Relaxed point defects in Sb16Se21S3 (P-1)

Each is one defect in a periodic cell, named by the atoms that it adds and removes. Nearby atoms may have rearranged, and its site needn't be the most stable one. Unless it was free, the lattice is the bulk crystal's, which may come from another functional.

P in place of one S atom (PS5Sb32Se42, charge -1), relaxed in r2SCAN+rVV10:
80
Lattice="14.0461 -0.0598 -0.0015 -5.0119 13.1232 -0.0068 4.5357 6.5214 11.9805" pbc="T T T"
Sb -1.453 4.594 0.32
Sb 3.093 11.153 0.341
Sb 10.337 1.254 0.351
Sb 0.84 7.875 0.362
S 2.795 1.699 0.535
Se 5.18 4.863 0.61
Se 7.452 8.105 0.649
Se 9.726 11.389 0.641
Se 10.346 3.644 1.514
Se -1.434 7.002 1.535
Se 0.872 10.304 1.528
Se 3.085 13.549 1.552
Sb 14.279 1.024 1.721
Sb 2.47 4.272 1.696
Sb 7.037 10.825 1.731
Sb 4.703 7.598 1.767
Se 13.885 3.673 2.491
Se 2.098 6.962 2.521
Se 4.389 10.267 2.501
Se 6.653 13.504 2.484
Se 5.768 2.023 3.483
Se 8 5.332 3.469
P 10.284 8.575 3.468
Se -1.505 11.91 3.474
Sb 10.639 6.096 4.207
Sb 12.718 9.128 4.188
Sb 8.392 2.696 4.256
Sb 1.123 12.435 4.26
Se 6.719 8.612 4.449
Se 9.002 11.906 4.446
Se -2.813 15.23 4.399
Se 4.443 5.311 4.463
Se 11.124 3.147 5.4
S 13.203 6.547 5.422
Se 1.628 9.748 5.357
Se 3.871 13.032 5.352
Sb 9.082 9.398 5.544
Sb 6.712 6.227 5.622
Sb 11.21 12.773 5.597
Sb -0.551 16.038 5.606
Sb 14.108 3.547 6.371
Sb 2.322 6.833 6.381
Sb 4.542 10.161 6.394
Sb 6.829 13.378 6.393
S 0.385 13.017 6.536
Se 9.71 6.537 6.611
Se 12.042 9.832 6.62
Se 2.488 16.353 6.63
Se 4.547 7.699 7.544
Se 9.128 14.274 7.523
Se 16.385 4.363 7.569
Se 6.805 10.98 7.598
Sb 12.432 7.125 7.679
Sb 0.736 10.428 7.681
Sb 2.901 13.606 7.689
Sb 5.235 16.894 7.738
S 3.253 11.027 8.399
Se 15.057 7.683 8.498
Se 7.832 17.559 8.51
Se 5.541 14.252 8.551
Se 6.922 6.075 9.492
Se 9.19 9.316 9.464
Se 11.473 12.618 9.454
Se -0.307 15.906 9.486
Sb 6.547 8.758 10.237
Sb 8.859 11.982 10.201
Sb 11.114 15.308 10.271
Sb -0.707 18.555 10.253
Se 10.492 6.04 10.429
Se 12.71 9.28 10.442
Se 15.016 12.57 10.434
Se 3.221 15.931 10.479
Se 3.851 8.183 11.33
Se 6.122 11.476 11.324
Se 8.39 14.724 11.36
S 10.789 17.881 11.438
Sb 10.475 8.445 11.629
Sb 12.751 11.707 11.601
Sb 3.236 18.328 11.624
Sb 15.012 14.978 11.675

P in place of one S atom (PS5Sb32Se42, charge +1), loosely relaxed in r2SCAN+rVV10:
80
Lattice="14.0461 -0.0598 -0.0015 -5.0119 13.1232 -0.0068 4.5357 6.5214 11.9805" pbc="T T T"
Sb 10.376 1.262 0.433
Sb -1.477 4.676 0.36
Sb 0.787 7.895 0.405
Sb 3.113 11.142 0.352
S 2.803 1.705 0.522
Se 5.22 4.851 0.594
Se 7.479 8.113 0.634
Se 9.715 11.409 0.589
Se 0.87 10.318 1.539
Se 10.351 3.692 1.555
Se -1.471 7.06 1.609
Se 3.089 13.546 1.566
Sb 14.305 1.045 1.687
Sb 2.473 4.292 1.685
Sb 7.038 10.825 1.702
Sb 4.701 7.594 1.753
Se 13.909 3.69 2.493
Se 2.112 6.969 2.524
Se 4.401 10.252 2.513
Se 6.697 13.501 2.545
Se 5.717 1.98 3.498
Se 7.998 5.28 3.505
P 10.043 9.626 3.505
Se -1.361 12.032 3.503
Sb 8.239 2.679 4.196
Sb 12.601 9.4 4.18
Se 9.267 11.655 4.31
Sb 1.292 12.426 4.268
Se 4.413 5.272 4.443
Sb 10.766 5.734 4.402
Se -2.809 15.202 4.406
Se 6.697 8.52 4.51
Se 11.04 3.261 5.325
Se 1.567 9.708 5.338
S 13.195 6.434 5.438
Se 3.893 13.036 5.388
Sb 6.651 6.137 5.65
Sb -0.592 16.042 5.637
Sb 11.349 12.775 5.686
Sb 8.975 9.179 5.774
Sb 14.153 3.501 6.306
Sb 2.335 6.787 6.315
Sb 4.459 10.133 6.348
Sb 6.795 13.33 6.441
Se 9.67 6.576 6.605
S 0.45 12.981 6.555
Se 2.472 16.309 6.639
Se 11.992 9.859 6.656
Se 9.177 14.162 7.416
Se 16.362 4.333 7.541
Se 4.505 7.682 7.523
Se 6.749 11.007 7.599
Sb 12.508 7.017 7.721
Sb 0.707 10.354 7.704
Sb 2.772 13.575 7.688
Sb 5.195 16.872 7.806
S 3.206 10.993 8.368
Se 15.064 7.615 8.473
Se 5.599 14.325 8.528
Se 7.833 17.474 8.489
Se 11.49 12.63 9.437
Se -0.315 15.933 9.449
Se 6.917 6.089 9.465
Se 9.194 9.318 9.458
Sb 6.539 8.769 10.242
Sb 8.866 11.98 10.205
Sb -0.723 18.598 10.218
Sb 11.105 15.301 10.268
Se 10.516 6.027 10.407
Se 15.04 12.582 10.424
Se 12.746 9.274 10.451
Se 3.256 15.938 10.451
Se 3.847 8.214 11.319
Se 6.146 11.484 11.308
Se 8.396 14.726 11.353
S 10.777 17.908 11.431
Sb 10.501 8.444 11.603
Sb 12.738 11.713 11.583
Sb 15 15.005 11.606
Sb 3.246 18.343 11.584

P in place of one S atom (PS5Sb32Se42, atomic moments summing to 0.7 μB), relaxed in r2SCAN+rVV10:
80
Lattice="14.0461 -0.0598 -0.0015 -5.0119 13.1232 -0.0068 4.5357 6.5214 11.9805" pbc="T T T"
Sb -1.456 4.606 0.333
Sb 3.083 11.154 0.343
Sb 10.333 1.261 0.353
Sb 0.83 7.874 0.387
S 2.798 1.697 0.538
Se 5.189 4.855 0.615
Se 7.455 8.105 0.65
Se 9.727 11.387 0.642
Se 10.342 3.65 1.522
Se 0.863 10.308 1.538
Se -1.452 7.011 1.562
Se 3.076 13.553 1.552
Sb 14.275 1.029 1.708
Sb 2.468 4.272 1.693
Sb 7.029 10.832 1.725
Sb 4.696 7.601 1.759
Se 13.886 3.672 2.496
Se 2.1 6.959 2.534
Se 4.385 10.265 2.5
Se 6.653 13.508 2.483
Se 5.758 2.029 3.489
Se 8.009 5.344 3.482
P 10.29 8.572 3.49
Se -1.514 11.9 3.494
Sb 8.367 2.697 4.254
Sb 10.626 6.089 4.263
Sb 12.718 9.15 4.25
Sb 1.121 12.457 4.26
Se 6.73 8.608 4.44
Se 9.01 11.894 4.441
Se -2.804 15.222 4.394
Se 4.452 5.307 4.458
Se 1.635 9.746 5.328
Se 3.874 13.029 5.318
Se 11.133 3.133 5.365
S 13.192 6.561 5.432
Sb 6.7 6.225 5.641
Sb 9.06 9.41 5.576
Sb 11.202 12.784 5.622
Sb -0.561 16.047 5.626
Sb 14.127 3.543 6.347
Sb 2.332 6.819 6.359
Sb 4.551 10.147 6.371
Sb 6.852 13.374 6.356
S 0.377 13.018 6.541
Se 2.489 16.361 6.637
Se 9.693 6.556 6.651
Se 12.011 9.846 6.659
Se 4.549 7.704 7.53
Se 9.123 14.274 7.51
Se 16.389 4.361 7.565
Se 6.784 11 7.611
Sb 12.434 7.119 7.703
Sb 0.751 10.421 7.669
Sb 2.884 13.611 7.66
Sb 5.251 16.879 7.715
S 3.257 11.029 8.362
Se 15.068 7.681 8.479
Se 5.546 14.24 8.506
Se 7.84 17.55 8.492
Se 11.48 12.614 9.446
Se 6.926 6.072 9.483
Se 9.188 9.316 9.469
Se -0.312 15.908 9.488
Sb 6.549 8.747 10.245
Sb 8.874 11.981 10.213
Sb 11.114 15.302 10.277
Sb -0.704 18.556 10.26
Se 10.502 6.028 10.426
Se 12.721 9.275 10.443
Se 15.031 12.563 10.423
Se 3.236 15.922 10.469
Se 3.843 8.195 11.327
Se 6.124 11.476 11.325
Se 8.377 14.724 11.359
S 10.79 17.88 11.432
Sb 10.482 8.437 11.624
Sb 12.76 11.706 11.593
Sb 3.241 18.321 11.614
Sb 15.026 14.969 11.657

Ca in place of one Sb atom (CaS6Sb31Se42, charge +1), relaxed in r2SCAN+rVV10:
80
Lattice="14.0461 -0.0598 -0.0015 -5.0119 13.1232 -0.0068 4.5357 6.5214 11.9805" pbc="T T T"
Sb 0.76 7.997 0.349
Sb 10.451 1.122 0.364
Sb 3.092 11.18 0.362
S 2.856 1.708 0.524
Se 7.445 8.043 0.636
Se 5.038 4.879 0.676
Se 9.76 11.444 0.661
Se -1.422 7.115 1.421
Se 10.785 3.562 1.579
Sb 2.558 4.382 1.568
Se 0.883 10.384 1.564
Se 3.133 13.557 1.581
Sb 14.155 1.052 1.695
Sb 7.101 10.708 1.724
Sb 4.663 7.68 1.778
Se 13.023 3.519 2.451
Se 2.081 6.99 2.479
Se 4.421 10.293 2.512
Se 6.677 13.333 2.503
Se 8.046 5.287 3.432
Se 5.732 2.015 3.483
Se -1.495 11.899 3.494
S 10.332 8.557 3.626
Sb 8.338 2.655 4.248
Sb 10.702 5.94 4.33
Sb 12.828 9.136 4.27
Sb 1.119 12.464 4.257
Se -2.883 15.241 4.337
Se 4.41 5.314 4.418
Se 6.754 8.612 4.455
Se 9.014 11.872 4.459
Se 11.055 3.236 5.413
Se 1.58 9.746 5.362
Se 3.861 13.015 5.37
S 13.186 6.554 5.458
Sb 6.716 6.186 5.555
Sb 9.055 9.419 5.629
Sb 11.208 12.804 5.584
Sb -0.644 16.059 5.584
Sb 14.1 3.541 6.361
Sb 2.313 6.827 6.381
Sb 6.837 13.371 6.391
Sb 4.554 10.125 6.458
Se 9.69 6.545 6.641
S 0.382 13.014 6.554
Se 2.455 16.34 6.635
Se 12.023 9.843 6.656
Se 4.558 7.655 7.542
Se 9.128 14.27 7.524
Se 16.365 4.348 7.558
Se 6.849 10.981 7.582
Sb 12.434 7.116 7.743
Sb 0.688 10.438 7.697
Sb 2.846 13.672 7.658
Sb 5.197 16.909 7.796
S 3.235 11.019 8.45
Se 15.051 7.677 8.504
Se 5.533 14.272 8.519
Se 7.813 17.554 8.512
Se 6.98 6.069 9.484
Se 9.265 9.345 9.493
Se 11.425 12.561 9.475
Se -0.277 15.908 9.509
Sb 6.642 8.709 10.228
Sb 8.822 12.019 10.175
Sb -0.637 18.5 10.221
Sb 11.11 15.363 10.283
Se 14.969 12.591 10.399
Se 10.529 6.072 10.46
Se 3.237 15.994 10.463
Se 12.852 9.271 10.584
Se 3.84 8.208 11.276
Se 6.087 11.507 11.251
Se 8.434 14.752 11.331
S 10.836 17.83 11.435
Ca 3.206 11.186 11.605
Sb 12.739 11.773 11.571
Sb 10.542 8.431 11.681
Sb 15.142 14.971 11.744
Sb 3.259 18.385 11.669

Ca in place of one Sb atom (CaS6Sb31Se42, atomic moments summing to 0.7 μB), relaxed in r2SCAN+rVV10:
80
Lattice="14.0461 -0.0598 -0.0015 -5.0119 13.1232 -0.0068 4.5357 6.5214 11.9805" pbc="T T T"
Sb 10.231 1.288 0.341
Sb 0.745 7.957 0.364
Sb 3.074 11.158 0.353
S 2.774 1.713 0.534
Se 5.189 4.836 0.634
Se 7.483 8.08 0.705
Se 9.745 11.399 0.655
Se 10.278 3.615 1.444
Se -1.433 7.115 1.493
Se 0.869 10.354 1.56
Se 3.027 13.516 1.575
Sb 14.177 1.152 1.693
Sb 2.308 4.34 1.669
Sb 4.709 7.582 1.734
Sb 7.058 10.833 1.715
Se 13.828 3.721 2.462
Se 2.075 6.986 2.5
Se 4.408 10.248 2.489
Se 6.623 13.516 2.465
Se 5.732 2.037 3.483
Se 8.023 5.318 3.477
Se -1.502 11.908 3.499
S 10.323 8.572 3.616
Sb 8.361 2.694 4.199
Sb 1.109 12.49 4.245
Sb 10.712 5.952 4.292
Sb 12.822 9.14 4.261
Se 6.756 8.602 4.448
Se 9.024 11.883 4.446
Se -2.807 15.216 4.42
Se 4.442 5.311 4.455
Se 11.089 3.236 5.321
Se 1.571 9.75 5.328
Se 3.876 13.013 5.332
S 13.187 6.555 5.417
Sb 6.718 6.198 5.621
Sb 9.04 9.436 5.617
Sb 11.229 12.768 5.634
Sb -0.567 16.051 5.635
Sb 14.158 3.519 6.32
Sb 6.868 13.364 6.341
Sb 2.352 6.808 6.358
Sb 4.557 10.141 6.388
S 0.383 13.026 6.544
Se 9.716 6.541 6.618
Se 2.501 16.346 6.613
Se 12.031 9.829 6.654
Se 4.557 7.685 7.535
Se 6.836 10.985 7.547
Se 9.141 14.266 7.508
Se 16.395 4.347 7.562
Sb 2.894 13.647 7.642
Sb 12.449 7.094 7.715
Sb 0.72 10.428 7.68
Sb 5.237 16.898 7.725
S 3.255 11.017 8.393
Se 15.064 7.674 8.472
Se 5.564 14.267 8.48
Se 7.844 17.54 8.47
Se 6.933 6.085 9.48
Se 9.184 9.305 9.469
Se 11.509 12.579 9.486
Se -0.279 15.889 9.51
Sb 6.534 8.753 10.248
Sb 8.944 11.99 10.216
Sb 11.139 15.27 10.316
Sb -0.696 18.491 10.258
Se 10.5 6.027 10.425
Se 12.695 9.246 10.432
Se 15.029 12.558 10.398
Se 3.247 15.956 10.443
Se 3.797 8.225 11.274
Se 6.063 11.516 11.26
Se 8.439 14.706 11.326
S 10.829 17.834 11.409
Sb 10.451 8.426 11.632
Sb 3.226 18.357 11.617
Sb 12.826 11.625 11.668
Sb 15.122 14.934 11.699
Ca 3.135 11.109 11.835

Ca in place of one Sb atom (CaS6Sb31Se42, charge -1), relaxed in r2SCAN+rVV10:
80
Lattice="14.0461 -0.0598 -0.0015 -5.0119 13.1232 -0.0068 4.5357 6.5214 11.9805" pbc="T T T"
Sb 0.851 7.843 0.332
Sb 10.333 1.257 0.363
Sb -1.415 4.571 0.361
Sb 3.135 11.106 0.37
S 2.777 1.686 0.551
Se 5.197 4.845 0.621
Se 7.436 8.121 0.667
Se 9.674 11.417 0.658
Se 10.363 3.655 1.531
Se -1.433 7.064 1.543
Se 0.823 10.267 1.499
Se 3.081 13.523 1.554
Sb 14.268 1.005 1.744
Sb 2.473 4.249 1.717
Sb 4.725 7.583 1.784
Sb 7.021 10.844 1.752
Se 13.896 3.686 2.533
Se 2.091 6.958 2.511
Se 4.368 10.239 2.541
Se 6.639 13.515 2.515
Se -1.438 11.921 3.373
Se 5.756 2.066 3.46
Se 8.021 5.333 3.478
S 10.309 8.485 3.514
Ca -0.989 9.043 4.07
Sb 1.084 12.495 4.176
Sb 8.373 2.69 4.263
Sb 10.665 6.014 4.265
Se 9.057 11.864 4.39
Se -2.819 15.243 4.413
Se 4.44 5.338 4.459
Se 6.742 8.625 4.46
Se 1.599 9.77 5.307
Se 3.893 13.043 5.331
Se 11.103 3.2 5.386
S 13.231 6.509 5.452
Sb 9.142 9.39 5.513
Sb 11.315 12.709 5.495
Sb 6.71 6.231 5.617
Sb -0.556 16.06 5.598
Sb 14.096 3.54 6.428
Sb 2.289 6.866 6.396
Sb 4.555 10.175 6.399
Sb 6.88 13.36 6.393
S 0.366 13.046 6.473
Se 9.706 6.558 6.616
Se 2.472 16.372 6.62
Se 12.026 9.84 6.679
Se 4.536 7.718 7.544
Se 9.16 14.228 7.527
Se 16.373 4.399 7.59
Sb 12.395 7.259 7.648
Sb 0.599 10.467 7.606
Se 6.865 10.963 7.559
Sb 2.913 13.586 7.662
Sb 5.27 16.893 7.771
S 3.244 11.049 8.359
Se 15.022 7.751 8.485
Se 5.558 14.247 8.523
Se 7.814 17.547 8.548
Se 6.883 6.072 9.497
Se 9.184 9.298 9.49
Se 11.485 12.623 9.473
Se -0.335 15.925 9.491
Sb 8.88 11.959 10.206
Sb 6.541 8.756 10.252
Sb 11.082 15.284 10.283
Sb -0.734 18.555 10.256
Se 10.468 6.031 10.433
Se 15.013 12.577 10.425
Se 3.207 15.924 10.442
Se 12.713 9.281 10.505
Se 6.127 11.464 11.341
Se 3.823 8.231 11.368
Se 8.388 14.713 11.381
S 10.716 17.9 11.476
Sb 12.749 11.722 11.64
Sb 15.029 14.959 11.642
Sb 3.227 18.315 11.62
Sb 10.473 8.424 11.662

Na in place of one Sb atom (NaS6Sb31Se42, charge -2), loosely relaxed in r2SCAN+rVV10:
80
Lattice="14.0461 -0.0598 -0.0015 -5.0119 13.1232 -0.0068 4.5357 6.5214 11.9805" pbc="T T T"
Na -1.523 4.682 0.107
Sb 3.108 11.129 0.349
Sb 10.231 1.322 0.416
Sb 0.706 7.935 0.455
S 2.775 1.698 0.552
Se 5.232 4.821 0.599
Se 9.759 11.358 0.625
Se 7.495 8.073 0.658
Se 0.889 10.367 1.544
Se 10.117 3.595 1.563
Se -1.476 7.279 1.625
Se 3.017 13.482 1.561
Sb 4.724 7.545 1.738
Sb 7.08 10.825 1.705
Sb 14.219 1.144 1.772
Sb 2.332 4.277 1.755
Se 13.865 3.689 2.499
Se 2.095 6.973 2.543
Se 4.424 10.225 2.486
Se 6.63 13.505 2.5
Se 5.732 2.049 3.473
Se 8.012 5.352 3.507
Se -1.512 11.91 3.487
S 10.302 8.57 3.656
Sb 8.39 2.734 4.162
Sb 12.806 9.114 4.231
Sb 1.108 12.488 4.224
Sb 10.707 5.952 4.296
Se 4.47 5.309 4.493
Se 6.776 8.594 4.467
Se 9.037 11.859 4.477
Se -2.781 15.2 4.468
Se 11.086 3.236 5.321
Se 1.566 9.756 5.315
Se 3.872 13.023 5.319
S 13.186 6.558 5.415
Sb 6.722 6.205 5.674
Sb 9.037 9.438 5.673
Sb 11.258 12.732 5.658
Sb -0.513 16.032 5.659
Sb 14.172 3.51 6.285
Sb 2.353 6.815 6.344
Sb 4.526 10.166 6.329
Sb 6.854 13.368 6.329
S 0.377 13.037 6.527
Se 9.736 6.532 6.639
Se 2.502 16.359 6.612
Se 12.018 9.822 6.659
Se 4.539 7.718 7.528
Se 6.801 10.994 7.538
Se 9.128 14.268 7.498
Se 16.384 4.361 7.553
Sb 2.892 13.64 7.644
Sb 12.455 7.102 7.722
Sb 0.732 10.437 7.68
Sb 5.231 16.897 7.732
S 3.253 11.022 8.337
Se 7.849 17.535 8.446
Se 15.075 7.684 8.469
Se 5.563 14.26 8.478
Se 9.149 9.312 9.45
Se 11.491 12.589 9.432
Se -0.289 15.898 9.444
Se 6.904 6.096 9.465
Sb 8.866 11.976 10.231
Sb 6.452 8.799 10.306
Sb 11.167 15.243 10.263
Sb -0.712 18.549 10.27
Se 10.497 6.019 10.394
Se 12.694 9.245 10.411
Se 15.088 12.51 10.424
Se 3.254 15.939 10.422
Se 3.84 8.192 11.341
Se 6.111 11.468 11.332
Se 8.437 14.687 11.348
S 10.823 17.849 11.426
Sb 10.435 8.444 11.578
Sb 12.808 11.657 11.617
Sb 15.079 14.933 11.637
Sb 3.205 18.345 11.565

Na in place of one Sb atom (NaS6Sb31Se42), relaxed in r2SCAN+rVV10:
80
Lattice="14.0461 -0.0598 -0.0015 -5.0119 13.1232 -0.0068 4.5357 6.5214 11.9805" pbc="T T T"
Sb 10.457 1.185 0.402
Sb 0.714 7.988 0.397
Sb 3.114 11.195 0.353
S 2.881 1.702 0.52
Se 7.448 8.018 0.622
Se 5.044 4.877 0.669
Se 9.777 11.412 0.652
Se 0.91 10.398 1.549
Se 10.82 3.569 1.64
Sb 2.562 4.353 1.561
Se -1.45 7.25 1.563
Se 3.14 13.567 1.588
Sb 14.134 1.051 1.746
Sb 7.126 10.678 1.709
Sb 4.651 7.667 1.769
Se 13.055 3.473 2.533
Se 2.085 6.976 2.495
Se 4.437 10.287 2.495
Se 6.676 13.297 2.513
Se 8.043 5.292 3.434
Se 5.73 2.014 3.479
Se -1.502 11.909 3.471
S 10.312 8.56 3.646
Sb 8.35 2.666 4.247
Sb 12.798 9.113 4.234
Sb 1.111 12.463 4.236
Sb 10.689 5.932 4.336
Se -2.877 15.244 4.345
Se 4.422 5.308 4.421
Se 6.773 8.599 4.451
Se 9.022 11.864 4.477
Se 1.584 9.731 5.336
Se 3.868 13.026 5.343
Se 11.038 3.247 5.422
S 13.174 6.566 5.448
Sb 6.719 6.185 5.568
Sb 11.228 12.792 5.583
Sb -0.634 16.056 5.588
Sb 9.058 9.417 5.667
Sb 14.096 3.536 6.355
Sb 2.309 6.825 6.36
Sb 4.522 10.142 6.379
Sb 6.846 13.366 6.384
S 0.39 13.009 6.539
Se 2.451 16.334 6.633
Se 9.684 6.548 6.652
Se 12.013 9.846 6.651
Se 16.358 4.345 7.547
Se 4.544 7.677 7.513
Se 9.129 14.272 7.526
Se 6.821 10.983 7.563
Sb 12.434 7.13 7.74
Sb 0.727 10.447 7.681
Sb 2.86 13.631 7.656
Sb 5.181 16.907 7.81
S 3.25 11.012 8.381
Se 15.056 7.676 8.484
Se 5.538 14.272 8.511
Se 7.805 17.553 8.506
Se 6.96 6.077 9.475
Se 9.235 9.359 9.491
Se 11.421 12.547 9.477
Se -0.282 15.914 9.488
Sb 8.768 12.021 10.191
Sb -0.665 18.543 10.245
Sb 6.59 8.732 10.254
Sb 11.139 15.336 10.261
Se 15.029 12.578 10.397
Se 10.527 6.075 10.452
Se 3.235 15.977 10.457
Se 12.86 9.251 10.563
Se 3.862 8.187 11.316
Se 6.091 11.475 11.253
Se 8.421 14.759 11.335
S 10.857 17.81 11.428
Sb 12.804 11.762 11.53
Sb 3.237 18.384 11.636
Sb 10.524 8.444 11.652
Na 3.2 11.284 11.697
Sb 15.115 14.966 11.716

Na in place of one Sb atom (NaS6Sb31Se42, charge -1, atomic moments summing to 0.7 μB), relaxed in r2SCAN+rVV10:
80
Lattice="14.0461 -0.0598 -0.0015 -5.0119 13.1232 -0.0068 4.5357 6.5214 11.9805" pbc="T T T"
Na -1.471 4.621 -0.001
Sb 3.093 11.133 0.348
Sb 10.235 1.323 0.39
Sb 0.703 7.929 0.422
S 2.783 1.691 0.542
Se 5.204 4.823 0.632
Se 7.483 8.069 0.7
Se 9.748 11.374 0.654
Se 10.194 3.604 1.548
Se -1.461 7.196 1.606
Se 0.881 10.347 1.551
Se 3.032 13.49 1.568
Sb 14.207 1.125 1.727
Sb 2.337 4.294 1.697
Sb 4.705 7.563 1.743
Sb 7.06 10.827 1.718
Se 13.868 3.683 2.507
Se 2.078 6.953 2.531
Se 4.41 10.234 2.491
Se 6.64 13.512 2.495
Se 5.733 2.041 3.473
Se 8.014 5.339 3.5
Se -1.505 11.914 3.489
S 10.308 8.575 3.642
Sb 8.385 2.727 4.181
Sb 12.804 9.116 4.248
Sb 1.108 12.488 4.227
Sb 10.699 5.959 4.301
Se -2.792 15.208 4.448
Se 4.459 5.307 4.484
Se 6.773 8.597 4.457
Se 9.037 11.871 4.47
Se 11.078 3.244 5.322
Se 1.573 9.744 5.315
Se 3.886 13.021 5.319
S 13.177 6.568 5.418
Sb 11.258 12.745 5.648
Sb -0.523 16.029 5.647
Sb 6.715 6.205 5.661
Sb 9.038 9.441 5.658
Sb 14.178 3.508 6.311
Sb 4.528 10.165 6.334
Sb 6.869 13.367 6.337
Sb 2.354 6.804 6.353
S 0.381 13.033 6.525
Se 9.721 6.541 6.638
Se 2.497 16.352 6.615
Se 12.023 9.832 6.662
Se 4.545 7.709 7.524
Se 6.813 10.991 7.536
Se 9.143 14.266 7.513
Se 16.393 4.347 7.567
Sb 2.903 13.632 7.639
Sb 12.444 7.105 7.722
Sb 0.743 10.43 7.675
Sb 5.235 16.904 7.734
S 3.264 11.015 8.347
Se 15.068 7.678 8.467
Se 5.565 14.266 8.476
Se 7.846 17.543 8.459
Se 6.905 6.081 9.481
Se 9.164 9.31 9.464
Se 11.494 12.577 9.484
Se -0.285 15.886 9.501
Sb 8.871 11.97 10.238
Sb 6.468 8.782 10.285
Sb 11.154 15.245 10.3
Sb -0.713 18.537 10.279
Se 10.493 6.017 10.414
Se 12.707 9.239 10.43
Se 15.069 12.517 10.423
Se 3.249 15.928 10.44
Se 3.835 8.194 11.312
Se 6.091 11.47 11.295
Se 8.429 14.694 11.346
S 10.813 17.84 11.431
Sb 10.439 8.434 11.602
Sb 12.84 11.634 11.639
Sb 3.206 18.343 11.59
Sb 15.107 14.903 11.666

Ge in place of one Se atom (GeS6Sb32Se41, charge -2), relaxed in r2SCAN+rVV10:
80
Lattice="14.0461 -0.0598 -0.0015 -5.0119 13.1232 -0.0068 4.5357 6.5214 11.9805" pbc="T T T"
Sb 10.342 1.259 0.342
Sb -1.449 4.6 0.261
Sb 3.114 11.127 0.291
Sb 0.874 7.831 0.385
S 2.798 1.692 0.537
Se 5.226 4.832 0.601
Se 7.446 8.101 0.658
Se 9.72 11.386 0.655
Se 10.373 3.648 1.5
Se -1.43 6.959 1.525
Se 0.9 10.293 1.5
Se 3.102 13.524 1.527
Sb 14.303 0.996 1.719
Sb 2.455 4.242 1.745
Sb 7.055 10.823 1.732
Sb 4.739 7.607 1.805
Se 13.886 3.665 2.446
Se 4.389 10.258 2.475
Se 6.667 13.498 2.477
Se 2.102 6.958 2.555
Se -1.462 11.905 3.426
Se 5.759 2.038 3.455
Se 8.026 5.323 3.463
S 10.33 8.539 3.56
Sb 12.88 9.129 4.178
Sb 1.143 12.465 4.234
Sb 8.35 2.706 4.254
Sb 10.723 5.98 4.319
Se -2.81 15.302 4.339
Se 4.416 5.345 4.443
Se 6.686 8.583 4.39
Se 9.072 11.859 4.435
Se 3.888 13.012 5.323
Se 11.114 3.229 5.359
Se 1.52 9.793 5.38
S 13.137 6.594 5.49
Sb -0.606 16.073 5.55
Sb 6.675 6.236 5.564
Sb 9.155 9.43 5.615
Sb 11.31 12.645 5.617
Sb 6.935 13.322 6.34
Sb 14.106 3.542 6.447
Sb 4.516 10.175 6.432
Sb 2.232 6.89 6.472
Ge 11.935 9.911 6.55
S 0.365 13.058 6.497
Se 9.672 6.549 6.626
Se 2.491 16.353 6.614
Se 6.92 10.952 7.511
Se 9.184 14.192 7.498
Se 16.377 4.395 7.619
Se 4.506 7.701 7.572
Sb 14.415 10.475 7.616
Sb 12.246 7.406 7.679
Sb 2.979 13.528 7.699
Sb 5.305 16.867 7.775
S 3.354 11.071 8.413
Se 14.929 7.783 8.503
Se 5.598 14.22 8.486
Se 7.823 17.475 8.558
Se 6.93 6.059 9.5
Se 9.197 9.305 9.475
Se 11.49 12.611 9.457
Se -0.299 15.895 9.497
Sb 6.533 8.738 10.243
Sb 8.865 11.979 10.215
Sb 11.116 15.315 10.276
Sb -0.688 18.546 10.251
Se 10.481 6.026 10.417
Se 15.022 12.576 10.406
Se 3.239 15.905 10.449
Se 12.71 9.279 10.496
Se 3.881 8.158 11.323
Se 6.146 11.462 11.329
Se 8.4 14.704 11.374
S 10.8 17.865 11.433
Sb 10.454 8.436 11.647
Sb 12.735 11.734 11.624
Sb 3.265 18.288 11.628
Sb 15.064 14.942 11.654

Ge in place of one Se atom (GeS6Sb32Se41), relaxed in r2SCAN+rVV10:
80
Lattice="14.0461 -0.0598 -0.0015 -5.0119 13.1232 -0.0068 4.5357 6.5214 11.9805" pbc="T T T"
Sb 3.106 11.101 0.344
Sb 10.307 1.242 0.354
Sb -1.495 4.609 0.358
Sb 0.816 7.833 0.366
S 2.76 1.675 0.562
Se 5.174 4.815 0.639
Se 7.44 8.076 0.647
Se 9.704 11.381 0.651
Se 10.316 3.647 1.526
Se 0.841 10.276 1.5
Se 3.034 13.543 1.52
Se -1.477 7.009 1.57
Sb 14.27 1.009 1.725
Sb 2.501 4.212 1.74
Sb 6.986 10.833 1.728
Sb 4.671 7.572 1.769
Se 13.886 3.653 2.502
Se 2.085 6.935 2.528
Se 4.352 10.257 2.523
Se 6.609 13.487 2.478
Se -1.573 11.863 3.413
Se 5.75 2.14 3.451
Se 8.045 5.392 3.517
S 10.254 8.5 3.643
Sb 8.337 2.702 4.244
Sb 1.113 12.544 4.188
Sb 10.715 5.845 4.294
Sb 12.885 9.126 4.252
Se 9.04 11.811 4.443
Se 4.475 5.414 4.485
Se 6.685 8.686 4.539
Se -2.737 15.224 4.471
Se 11.109 3.231 5.278
Se 1.43 9.849 5.257
Se 3.712 13.067 5.294
S 13.25 6.588 5.425
Sb 9.076 9.404 5.579
Sb -0.49 16.102 5.631
Sb 6.71 6.25 5.669
Sb 11.534 12.722 5.657
Sb 7.334 13.223 6.016
Sb 14.234 3.55 6.302
Sb 2.437 6.895 6.342
Sb 4.634 10.237 6.402
S 0.125 13.139 6.391
Se 11.952 9.812 6.599
Se 2.517 16.396 6.64
Se 9.809 6.405 6.718
Se 9.175 14.343 7.531
Se 16.411 4.469 7.563
Se 4.59 7.792 7.589
Sb 5.266 17.006 7.628
Sb 12.542 7.106 7.732
Sb 0.659 10.461 7.663
Sb 2.983 13.545 7.743
Ge 6.607 11.519 7.96
S 3.143 10.999 8.342
Se 7.871 17.581 8.442
Se 15.116 7.788 8.468
Se 5.502 13.735 8.549
Se 9.123 9.317 9.421
Se 11.446 12.605 9.439
Se 6.887 6.061 9.49
Se -0.333 15.894 9.477
Sb 8.777 11.934 10.209
Sb 6.497 8.733 10.26
Sb 11.1 15.264 10.278
Sb -0.73 18.535 10.272
Se 10.473 6 10.37
Se 12.684 9.281 10.426
Se 14.995 12.556 10.442
Se 3.229 15.885 10.422
Se 3.828 8.171 11.351
Se 6.146 11.431 11.372
Se 8.348 14.717 11.371
S 10.735 17.88 11.437
Sb 10.461 8.42 11.571
Sb 12.688 11.728 11.6
Sb 15.03 14.957 11.638
Sb 3.236 18.274 11.583
